Relaxed structures: R-3m SrCN2(01-12) on Pm-3m BaSnO3(100)

3 cells of SrCN2(01-12) on 4 of BaSnO3(100), with [2-1-10] along [010]; the film is strained by +4.3% and −0.6% in the plane and +1.2% along its normal. The learned potential PET-MAD placed the film on the substrate, for up to three pairs of terminations. DFT then relaxed up to 6 Å on each side of the interface, with the rest of the substrate held and the rest of the film rigid, and the same atoms of each slab alone.

The interface (20 Ba, 18 C, 36 N, 60 O, 20 Sn and 18 Sr atoms), relaxed in r2SCAN+rVV10:
172
Lattice="4.1233 0 0 0 16.4931 0 0 0 50.4" pbc="T T F"
O 2.059 2.06 6.795
O 2.059 6.183 6.795
O 2.059 10.307 6.795
O 2.059 14.43 6.795
Ba 0.001 -0.001 6.92
Ba 0.001 4.122 6.92
Ba 0.001 8.245 6.92
Ba 0.001 12.369 6.92
Sn 2.061 2.059 8.834
Sn 2.061 6.183 8.834
Sn 2.061 10.306 8.834
Sn 2.061 14.429 8.834
O 0 2.06 8.856
O 2.062 4.122 8.856
O 0 6.183 8.856
O 2.062 8.245 8.856
O 0 10.306 8.856
O 2.062 12.368 8.856
O 0 14.43 8.856
O 2.062 16.491 8.856
O 2.061 2.062 10.905
Ba 4.121 4.12 10.934
O 2.061 6.185 10.905
Ba 4.121 8.244 10.934
O 2.061 10.309 10.905
Ba 4.121 12.367 10.934
O 2.061 14.432 10.905
Ba 4.121 16.49 10.934
O 2.062 0 12.968
O 0 2.062 12.968
Sn 2.062 2.062 12.968
O 2.062 4.123 12.968
O 0 6.185 12.968
Sn 2.062 6.185 12.968
O 2.062 8.246 12.968
O 0 10.308 12.968
Sn 2.062 10.308 12.968
O 2.062 12.37 12.968
O 0 14.431 12.968
Sn 2.062 14.431 12.968
Ba 0 0 15.03
O 2.062 2.062 15.03
Ba 0 4.123 15.03
O 2.062 6.185 15.03
Ba 0 8.246 15.03
O 2.062 10.308 15.03
Ba 0 12.37 15.03
O 2.062 14.431 15.03
O 2.062 0 17.092
O 0 2.062 17.092
Sn 2.062 2.062 17.092
O 2.062 4.123 17.092
O 0 6.185 17.092
Sn 2.062 6.185 17.092
O 2.062 8.246 17.092
O 0 10.308 17.092
Sn 2.062 10.308 17.092
O 2.062 12.37 17.092
O 0 14.431 17.092
Sn 2.062 14.431 17.092
Ba 0 0 19.153
O 2.062 2.062 19.153
Ba 0 4.123 19.153
O 2.062 6.185 19.153
Ba 0 8.246 19.153
O 2.062 10.308 19.153
Ba 0 12.37 19.153
O 2.062 14.431 19.153
O 2.062 0.01 21.163
O 0 2.079 21.223
Sn 2.062 2.059 21.219
O 0 6.184 21.241
Sn 2.062 6.194 21.227
O 2.062 8.237 21.16
O 0 10.303 21.213
Sn 2.062 10.288 21.203
O 2.062 12.362 21.214
O 0 14.425 21.198
Sn 2.062 14.448 21.195
O 2.062 4.134 21.271
Ba 0 12.366 23.177
O 2.062 14.557 23.232
O 2.062 1.978 23.285
Ba 0 4.133 23.308
O 2.062 6.331 23.32
Ba 0 8.253 23.314
O 2.062 10.126 23.26
Ba 0 16.486 23.325
O 2.062 12.361 24.813
O 2.062 4.14 25.249
Sn 2.062 2.015 25.326
O 0 2.137 25.334
Sn 2.062 10.412 25.291
Sn 2.062 14.327 25.257
O 0 6.167 25.38
Sn 2.062 6.245 25.375
O 0 10.292 25.394
O 0 14.418 25.391
O 2.062 16.396 25.459
O 2.062 8.365 25.713
Sr 0 4.109 27.201
N 2.062 2.427 27.463
N 2.061 5.806 27.506
C 2.062 12.334 27.516
N 2.062 13.565 27.485
N 2.062 11.1 27.554
Sr 0.001 9.148 27.69
Sr 0 15.288 27.796
C 2.062 1.309 27.99
C 2.063 6.88 28.141
N 2.062 0.195 28.456
N 2.064 7.887 28.807
N 0.001 4.262 30.09
N 0.002 9.737 30.344
N 0.001 15.227 30.459
C 0.001 3.184 30.688
Sr 2.063 5.866 30.776
Sr 2.064 11.26 30.758
Sr 2.063 0.382 30.912
C 0.002 8.622 30.865
C 0.002 14.069 30.87
N 0.002 2.102 31.292
N 0.002 12.902 31.276
N 0.002 7.499 31.37
N 2.064 0.049 33.338
N 2.064 5.546 33.338
N 2.064 11.044 33.338
Sr 0.002 1.721 33.929
C 2.066 4.471 33.931
Sr 0.002 7.219 33.929
C 2.066 9.968 33.931
Sr 0.002 12.716 33.929
C 2.066 15.466 33.931
N 2.067 3.395 34.523
N 2.067 8.893 34.523
N 2.067 14.39 34.523
N 0.002 1.451 36.495
N 0.002 6.949 36.495
N 0.002 12.447 36.495
C 0.004 0.376 37.087
Sr 2.064 3.123 37.086
C 0.004 5.873 37.087
Sr 2.064 8.621 37.086
C 0.004 11.371 37.087
Sr 2.064 14.119 37.086
N 0.006 4.798 37.68
N 0.006 10.295 37.68
N 0.006 15.793 37.68
N 2.062 2.842 39.7
N 2.062 8.339 39.7
N 2.062 13.837 39.7
C 2.062 1.709 40.178
C 2.062 7.206 40.178
C 2.062 12.704 40.178
Sr 0.001 4.456 40.254
Sr 0.001 9.953 40.254
Sr 0.001 15.451 40.254
N 2.063 0.577 40.657
N 2.063 6.075 40.657
N 2.063 11.572 40.657
N 0 4.383 42.911
N 0 9.881 42.911
N 0 15.379 42.911
Sr 2.061 0.51 43.213
Sr 2.061 6.008 43.213
Sr 2.061 11.505 43.213
C 4.123 3.191 43.256
C 4.123 8.688 43.256
C 4.123 14.186 43.256
N 4.122 2.01 43.565
N 4.122 7.508 43.565
N 4.122 13.006 43.565

The strained slab of R-3m SrCN2(01-12) alone (18 C, 36 N and 18 Sr atoms), relaxed in r2SCAN+rVV10:
72
Lattice="4.1233 0 0 0 16.4931 0 0 0 30.24" pbc="T T F"
N 2.069 2.811 7.115
N 2.067 8.308 7.116
N 2.066 13.806 7.116
C 2.068 1.625 7.416
Sr 0.007 4.311 7.439
C 2.068 7.123 7.417
Sr 0.005 9.809 7.44
C 2.067 12.621 7.417
Sr 0.005 15.306 7.44
N 2.067 0.427 7.736
N 2.069 5.924 7.736
N 2.067 11.422 7.736
N 0.006 4.283 9.988
N 0.004 9.781 9.989
N 0.004 15.279 9.989
Sr 2.066 0.403 10.384
Sr 2.067 5.9 10.384
Sr 2.066 11.398 10.384
C 0.005 3.147 10.463
C 0.005 8.645 10.463
C 0.004 14.143 10.463
N 0.004 2.008 10.929
N 0.005 7.505 10.929
N 0.004 13.003 10.929
N 2.066 0.059 12.946
N 2.066 5.557 12.946
N 2.066 11.055 12.946
Sr 0.004 1.731 13.537
C 2.068 4.481 13.538
Sr 0.004 7.229 13.537
C 2.068 9.979 13.538
Sr 0.004 12.727 13.537
C 2.068 15.477 13.538
N 2.069 3.406 14.131
N 2.069 8.903 14.131
N 2.069 14.401 14.131
N 0.005 1.462 16.102
N 0.005 6.959 16.102
N 0.005 12.457 16.102
C 0.006 0.386 16.695
Sr 2.066 3.134 16.694
C 0.006 5.884 16.695
Sr 2.066 8.632 16.694
C 0.006 11.381 16.695
Sr 2.066 14.129 16.694
N 0.008 4.808 17.287
N 0.008 10.306 17.287
N 0.008 15.803 17.287
N 2.064 2.852 19.307
N 2.064 8.35 19.307
N 2.064 13.847 19.307
C 2.064 1.719 19.786
C 2.064 7.217 19.786
C 2.064 12.714 19.786
Sr 0.003 4.466 19.861
Sr 0.003 9.964 19.861
Sr 0.003 15.461 19.861
N 2.065 0.588 20.265
N 2.065 6.085 20.265
N 2.065 11.583 20.265
N 0.002 4.394 22.519
N 0.002 9.892 22.519
N 0.002 15.389 22.519
Sr 2.063 0.521 22.821
Sr 2.063 6.018 22.821
Sr 2.063 11.516 22.821
C 0.002 3.201 22.864
C 0.002 8.699 22.864
C 0.002 14.197 22.864
N 0.001 2.021 23.173
N 0.001 7.519 23.173
N 0.001 13.016 23.173

The interface (20 Ba, 18 C, 36 N, 60 O, 20 Sn and 18 Sr atoms), relaxed in r2SCAN+rVV10:
172
Lattice="4.1233 0 0 0 16.4931 0 0 0 50.4" pbc="T T F"
O 4.122 2.059 6.733
O 2.064 4.122 6.733
O 4.122 6.182 6.733
O 2.064 8.245 6.733
O 4.122 10.305 6.733
O 2.064 12.368 6.733
O 4.122 14.429 6.733
O 2.064 16.491 6.733
Sn 2.06 2.06 6.751
Sn 2.06 6.184 6.751
Sn 2.06 10.307 6.751
Sn 2.06 14.43 6.751
Ba 4.122 4.12 8.724
Ba 4.122 8.243 8.724
Ba 4.122 12.366 8.724
Ba 4.122 16.49 8.724
O 2.062 2.061 8.778
O 2.062 6.184 8.778
O 2.062 10.307 8.778
O 2.062 14.43 8.778
O 0.001 2.061 10.834
Sn 2.062 2.06 10.84
O 2.064 4.122 10.834
O 0.001 6.184 10.834
Sn 2.062 6.183 10.84
O 2.064 8.245 10.834
O 0.001 10.308 10.834
Sn 2.062 10.306 10.84
O 2.064 12.368 10.834
O 0.001 14.431 10.834
Sn 2.062 14.43 10.84
O 2.064 16.491 10.834
Ba 0 0 12.894
O 2.062 2.062 12.894
Ba 0 4.123 12.894
O 2.062 6.185 12.894
Ba 0 8.246 12.894
O 2.062 10.308 12.894
Ba 0 12.37 12.894
O 2.062 14.431 12.894
O 2.062 0 14.956
O 0 2.062 14.956
Sn 2.062 2.062 14.956
O 2.062 4.123 14.956
O 0 6.185 14.956
Sn 2.062 6.185 14.956
O 2.062 8.246 14.956
O 0 10.308 14.956
Sn 2.062 10.308 14.956
O 2.062 12.37 14.956
O 0 14.431 14.956
Sn 2.062 14.431 14.956
Ba 0 0 17.017
O 2.062 2.062 17.017
Ba 0 4.123 17.017
O 2.062 6.185 17.017
Ba 0 8.246 17.017
O 2.062 10.308 17.017
Ba 0 12.37 17.017
O 2.062 14.431 17.017
O 2.062 0 19.079
O 0 2.062 19.079
Sn 2.062 2.062 19.079
O 2.062 4.123 19.079
O 0 6.185 19.079
Sn 2.062 6.185 19.079
O 2.062 8.246 19.079
O 0 10.308 19.079
Sn 2.062 10.308 19.079
O 2.062 12.37 19.079
O 0 14.431 19.079
Sn 2.062 14.431 19.079
O 2.062 2.054 21.095
Ba 0 4.138 21.084
O 2.062 6.229 21.138
Ba 0 8.259 21.141
Ba 0 16.472 21.094
O 2.062 10.322 21.183
Ba 0 12.366 21.153
O 2.062 14.384 21.152
O 2.062 0.003 23.095
O 0 2.059 23.079
Sn 2.062 2.06 23.123
O 2.062 4.116 23.072
O 0 6.179 23.162
Sn 2.062 6.157 23.216
O 0 14.435 23.21
Sn 2.062 14.46 23.245
O 2.062 8.236 23.265
O 0 10.316 23.254
Sn 2.062 10.316 23.295
O 2.062 12.39 23.318
Ba 0 4.024 25.015
Ba 0 0.136 25.054
O 2.062 2.061 25.138
Ba 0 8.141 25.124
Ba 0 12.472 25.213
O 2.062 6.011 25.278
O 2.062 14.613 25.311
O 2.061 10.305 25.368
N 0 3.151 27.742
C 0 1.936 27.873
Sr 2.062 4.724 27.937
N 4.122 8.6 27.873
Sr 2.061 10.124 27.871
Sr 2.062 15.516 27.855
N 0 0.706 28.019
N 0 14.1 27.968
C 0 7.4 28.106
C 0 12.894 28.123
N 4.122 11.662 28.205
N 0 6.188 28.313
N 2.062 4.644 30.511
N 2.061 10.149 30.519
N 2.062 15.641 30.459
Sr 0 0.735 30.828
C 2.062 3.494 30.947
Sr 0 6.241 30.926
Sr 4.123 11.723 30.897
C 2.061 14.505 30.93
C 2.061 9.006 30.966
N 2.062 2.341 31.382
N 2.062 7.855 31.411
N 2.061 13.363 31.394
N 0 0.409 33.419
N 0 5.907 33.419
N 0 11.405 33.419
Sr 2.061 2.081 34.01
C 0.001 4.831 34.011
Sr 2.061 7.579 34.01
C 0.001 10.329 34.011
Sr 2.061 13.077 34.01
C 0.001 15.826 34.011
N 0.003 3.756 34.604
N 0.003 9.253 34.604
N 0.003 14.751 34.604
N 2.062 1.812 36.575
N 2.062 7.309 36.575
N 2.062 12.807 36.575
C 2.063 0.736 37.168
Sr 0 3.484 37.167
C 2.063 6.233 37.168
Sr 0 8.982 37.167
C 2.063 11.731 37.168
Sr 0 14.479 37.167
N 2.065 5.158 37.76
N 2.065 10.656 37.76
N 2.065 16.153 37.76
N 4.121 3.202 39.78
N 4.121 8.7 39.78
N 4.121 14.197 39.78
C 4.121 2.069 40.259
Sr 2.06 4.816 40.335
C 4.121 7.567 40.259
Sr 2.06 10.314 40.335
C 4.121 13.064 40.259
Sr 2.06 15.811 40.335
N 4.122 0.937 40.738
N 4.122 6.435 40.738
N 4.122 11.933 40.738
N 2.059 4.744 42.992
N 2.059 10.241 42.992
N 2.059 15.739 42.992
Sr 4.12 0.871 43.294
C 2.058 3.551 43.337
Sr 4.12 6.368 43.294
C 2.058 9.049 43.337
Sr 4.12 11.866 43.294
C 2.058 14.546 43.337
N 2.058 2.371 43.646
N 2.058 7.868 43.646
N 2.058 13.366 43.646
